Relaxed structures from a DFT study of an adlayer of CO on Si-terminated ZrSi2(021) (axes c < a < b)

They can include metastable forms and reference structures, such as a clean host or a free molecule. Learned potentials proposed many of the starting structures, and made any amorphous part.

A slab (C13O13Si36Zr18), relaxed in rev-vdW-DF2 with the first 30 atoms held:
80
Lattice="9.9472 0 0 -3.7619 9.2084 0 0 0 25" pbc="T T F"
Si 2.498 0.55 6
Si 4.559 3.619 6
Si 6.621 6.689 6
Si 7.399 1.712 6.352
Si -0.487 4.781 6.352
Si 1.575 7.851 6.352
Zr 9.669 0.187 7.045
Zr 1.783 3.256 7.045
Zr 3.845 6.326 7.045
Zr 4.782 1.242 7.301
Zr 6.844 4.311 7.301
Zr -1.041 7.381 7.301
Si -0.833 2.787 7.994
Si 1.229 5.856 7.994
Si 3.291 8.926 7.994
Si 2.007 0.879 8.345
Si 4.068 3.949 8.345
Si 6.13 7.018 8.345
Si 5.917 2.707 9.291
Si -1.969 5.777 9.291
Si 0.093 8.846 9.291
Si 8.756 0.8 9.642
Si 0.871 3.869 9.642
Si 2.932 6.939 9.642
Zr 3.141 2.345 10.335
Zr 5.202 5.414 10.335
Zr -2.683 8.484 10.335
Zr 6.14 0.33 10.591
Zr 8.202 3.4 10.591
Zr 0.316 6.469 10.591
Si 0.517 1.89 11.236
Si 2.575 4.957 11.255
Si 4.635 8.014 11.273
Si 5.488 3.011 11.623
Si -2.415 6.09 11.633
Si -0.36 9.144 11.619
Si -0.574 4.835 12.5
Si 7.32 1.687 12.559
Si 1.485 7.954 12.64
Si 2.161 2.991 12.918
Si -3.676 9.153 12.861
Si 4.301 6.082 12.973
Zr 4.532 1.409 13.615
Zr 6.625 4.446 13.678
Zr -1.275 7.603 13.713
Zr -0.455 2.525 13.871
Zr 1.607 5.57 13.893
Si 1.892 1.012 14.31
Si 3.954 4.037 14.293
Zr 3.859 8.58 14.33
Si 6.119 7.043 14.386
Si 6.91 2.031 14.843
Si -0.924 5.13 14.981
Si 1.15 8.137 14.972
C 4.494 1.422 15.822
C 6.584 3.914 15.862
C -1.332 8.02 15.88
C 5.428 9.045 15.882
C 1.813 1.674 16.019
C -0.657 2.672 16.071
C 3.867 4.218 16.102
C 1.459 5.306 16.084
C 6.042 6.461 16.13
C 7.074 0.642 16.244
C 3.441 7.414 16.182
C -1.171 5.408 16.853
O 5.966 9.145 16.905
O 4.455 1.47 16.982
O 6.54 3.745 17.027
O -1.409 8.237 17.021
O 1.837 1.988 17.129
O -0.762 2.711 17.226
O 1.4 5.17 17.236
O 3.875 4.239 17.255
O 6.065 6.37 17.282
O 3.377 7.1 17.292
O 6.983 0.798 17.41
O -1.294 5.529 17.977
C 1.02 8.13 18.619
O 1.017 8.37 19.726

A slab (C13O13Si36Zr18), relaxed in rev-vdW-DF2 with the first 30 atoms held:
80
Lattice="9.9472 0 0 -3.7619 9.2084 0 0 0 25" pbc="T T F"
Si 2.498 0.55 6
Si 4.559 3.619 6
Si 6.621 6.689 6
Si 7.399 1.712 6.352
Si -0.487 4.781 6.352
Si 1.575 7.851 6.352
Zr 9.669 0.187 7.045
Zr 1.783 3.256 7.045
Zr 3.845 6.326 7.045
Zr 4.782 1.242 7.301
Zr 6.844 4.311 7.301
Zr -1.041 7.381 7.301
Si -0.833 2.787 7.994
Si 1.229 5.856 7.994
Si 3.291 8.926 7.994
Si 2.007 0.879 8.345
Si 4.068 3.949 8.345
Si 6.13 7.018 8.345
Si 5.917 2.707 9.291
Si -1.969 5.777 9.291
Si 0.093 8.846 9.291
Si 8.756 0.8 9.642
Si 0.871 3.869 9.642
Si 2.932 6.939 9.642
Zr 3.141 2.345 10.335
Zr 5.202 5.414 10.335
Zr -2.683 8.484 10.335
Zr 6.14 0.33 10.591
Zr 8.202 3.4 10.591
Zr 0.316 6.469 10.591
Si 0.516 1.887 11.242
Si 2.58 4.947 11.236
Si 4.635 8.016 11.271
Si 5.444 3.02 11.616
Si -2.449 6.088 11.626
Si -0.377 9.159 11.63
Si 7.252 1.803 12.602
Si -0.622 4.88 12.569
Si 1.457 7.949 12.594
Si 2.182 2.993 12.934
Si 4.261 6.07 12.947
Si -3.648 9.16 12.863
Zr 6.611 4.435 13.644
Zr 4.572 1.393 13.657
Zr -1.318 7.551 13.694
Zr -0.421 2.53 13.849
Zr 1.623 5.58 13.828
Zr 3.797 8.674 13.998
Si 1.907 0.979 14.32
Si 3.953 4.018 14.317
Si 6.022 7.029 14.35
Si -0.916 5.09 14.9
Si 1.091 8.121 14.929
Si 7.001 2.005 14.955
C 8.79 0.107 15.735
C 4.72 1.36 15.89
C 6.687 4.202 15.88
C -1.494 7.617 15.917
C -0.429 2.986 16.05
C 2.899 8.147 16.041
C 1.866 1.371 16.103
C 3.69 4.116 16.115
C 1.356 5.6 16.051
C 5.555 6.714 16.099
O 9.28 0.232 16.78
O 6.664 4.182 17.046
O 4.707 1.366 17.053
O -1.615 7.672 17.066
O 1.893 1.528 17.244
O -0.407 3.109 17.205
O 1.249 5.628 17.206
O 5.34 6.604 17.225
O 2.892 7.997 17.209
O 3.627 4.125 17.268
C 7.262 1.647 18.505
C -1.246 5.289 19.325
C 0.679 8.287 19.369
O 7.271 1.765 19.632
O -0.784 4.874 20.273
O 1.334 8.331 20.293

A slab (C13O13Si36Zr18), relaxed in rev-vdW-DF2 with the first 30 atoms held:
80
Lattice="9.9472 0 0 -3.7619 9.2084 0 0 0 25" pbc="T T F"
Si 2.498 0.55 6
Si 4.559 3.619 6
Si 6.621 6.689 6
Si 7.399 1.712 6.352
Si -0.487 4.781 6.352
Si 1.575 7.851 6.352
Zr 9.669 0.187 7.045
Zr 1.783 3.256 7.045
Zr 3.845 6.326 7.045
Zr 4.782 1.242 7.301
Zr 6.844 4.311 7.301
Zr -1.041 7.381 7.301
Si -0.833 2.787 7.994
Si 1.229 5.856 7.994
Si 3.291 8.926 7.994
Si 2.007 0.879 8.345
Si 4.068 3.949 8.345
Si 6.13 7.018 8.345
Si 5.917 2.707 9.291
Si -1.969 5.777 9.291
Si 0.093 8.846 9.291
Si 8.756 0.8 9.642
Si 0.871 3.869 9.642
Si 2.932 6.939 9.642
Zr 3.141 2.345 10.335
Zr 5.202 5.414 10.335
Zr -2.683 8.484 10.335
Zr 6.14 0.33 10.591
Zr 8.202 3.4 10.591
Zr 0.316 6.469 10.591
Si 4.616 7.976 11.229
Si 0.526 1.862 11.264
Si 2.595 4.966 11.329
Si 3.357 0 11.627
Si 5.466 3.041 11.617
Si -2.454 6.109 11.647
Si 7.33 1.778 12.565
Si 1.381 7.917 12.605
Si -0.655 4.895 12.658
Si 2.246 2.93 12.877
Si 4.254 5.987 12.945
Si -3.717 9.127 12.853
Zr 4.655 1.423 13.645
Zr -1.344 7.699 13.641
Zr 6.559 4.433 13.806
Zr 3.62 8.58 13.83
Zr -0.295 2.442 13.885
Zr 1.668 5.538 14.092
C 0.922 0.329 14.498
Si 3.86 3.966 14.503
C 6.951 6.464 14.77
Si 7.167 1.922 14.896
Si 2.292 1.466 15.002
Si -1.017 5.126 14.987
Si 1.224 8.02 15.033
Si 5.662 7.649 15.227
C -0.105 9.206 15.304
O -1.779 6.574 15.59
O -3.432 9.035 15.685
C 5.264 1.769 15.819
C 5.237 4.603 15.786
C 7.45 3.869 15.865
C 2.717 3.115 16.033
C 2.698 6.037 15.983
C 3.587 8.974 16.005
C 0.607 5.094 16.09
C -0.167 2.297 16.157
O 2.889 0.387 16.325
O 5.153 4.766 16.949
O 5.22 1.838 16.99
O 7.586 3.875 17.056
O 3.021 6.235 17.079
O 2.753 3.295 17.203
O 3.612 9.092 17.172
O -0.135 2.205 17.299
O 0.476 5.011 17.273
C 5.723 7.327 17.326
C 0.757 7.968 18.08
O 6.096 7.186 18.382
O 0.417 8.047 19.156

A slab (C13O13Si36Zr18), relaxed in rev-vdW-DF2 with the first 30 atoms held:
80
Lattice="9.9472 0 0 -3.7619 9.2084 0 0 0 25" pbc="T T F"
Si 2.498 0.55 6
Si 4.559 3.619 6
Si 6.621 6.689 6
Si 7.399 1.712 6.352
Si -0.487 4.781 6.352
Si 1.575 7.851 6.352
Zr 9.669 0.187 7.045
Zr 1.783 3.256 7.045
Zr 3.845 6.326 7.045
Zr 4.782 1.242 7.301
Zr 6.844 4.311 7.301
Zr -1.041 7.381 7.301
Si -0.833 2.787 7.994
Si 1.229 5.856 7.994
Si 3.291 8.926 7.994
Si 2.007 0.879 8.345
Si 4.068 3.949 8.345
Si 6.13 7.018 8.345
Si 5.917 2.707 9.291
Si -1.969 5.777 9.291
Si 0.093 8.846 9.291
Si 8.756 0.8 9.642
Si 0.871 3.869 9.642
Si 2.932 6.939 9.642
Zr 3.141 2.345 10.335
Zr 5.202 5.414 10.335
Zr -2.683 8.484 10.335
Zr 6.14 0.33 10.591
Zr 8.202 3.4 10.591
Zr 0.316 6.469 10.591
Si 0.503 1.896 11.219
Si 2.584 4.962 11.233
Si 4.63 8.02 11.254
Si 5.429 3.013 11.631
Si -2.425 6.124 11.631
Si -0.344 9.15 11.608
Si 7.21 1.788 12.63
Si -0.634 4.896 12.569
Si 1.463 7.943 12.622
Si 2.15 2.989 12.905
Si 4.241 6.025 12.857
Si -3.614 9.121 12.959
Zr 4.487 1.352 13.686
Zr 6.606 4.505 13.678
Zr -1.191 7.637 13.684
Zr -0.495 2.563 13.833
Zr 1.644 5.538 13.851
Zr 3.754 8.516 14.052
Si 1.807 1.067 14.253
Si 3.957 3.984 14.28
Si 6.122 7.111 14.328
Si -0.904 5.12 14.898
Si 6.843 1.997 14.977
Si 1.607 7.677 15.399
C 0.071 8.691 15.439
C 3.944 7.091 15.729
O -1.07 8.108 15.817
C 6.609 4.718 15.89
C 4.119 0.912 15.96
C 1.337 1.332 15.994
C -0.808 2.929 16.014
C 1.424 5.013 16.006
C 7.81 0.304 16.069
C 3.917 3.803 16.089
C 6.467 7.639 16.078
O 4.048 6.522 16.748
O 6.583 4.837 17.043
O 4.093 1.122 17.146
O 1.262 1.407 17.147
O 1.373 4.737 17.134
O 8.047 0.399 17.215
O -0.921 3.048 17.168
O 3.944 3.688 17.233
O 6.595 7.801 17.205
C 1.725 7.688 17.329
C 6.353 2.313 18.519
O 1.667 7.848 18.455
C -1.067 5.95 18.622
O 6.241 2.297 19.647
O -1.47 5.702 19.652
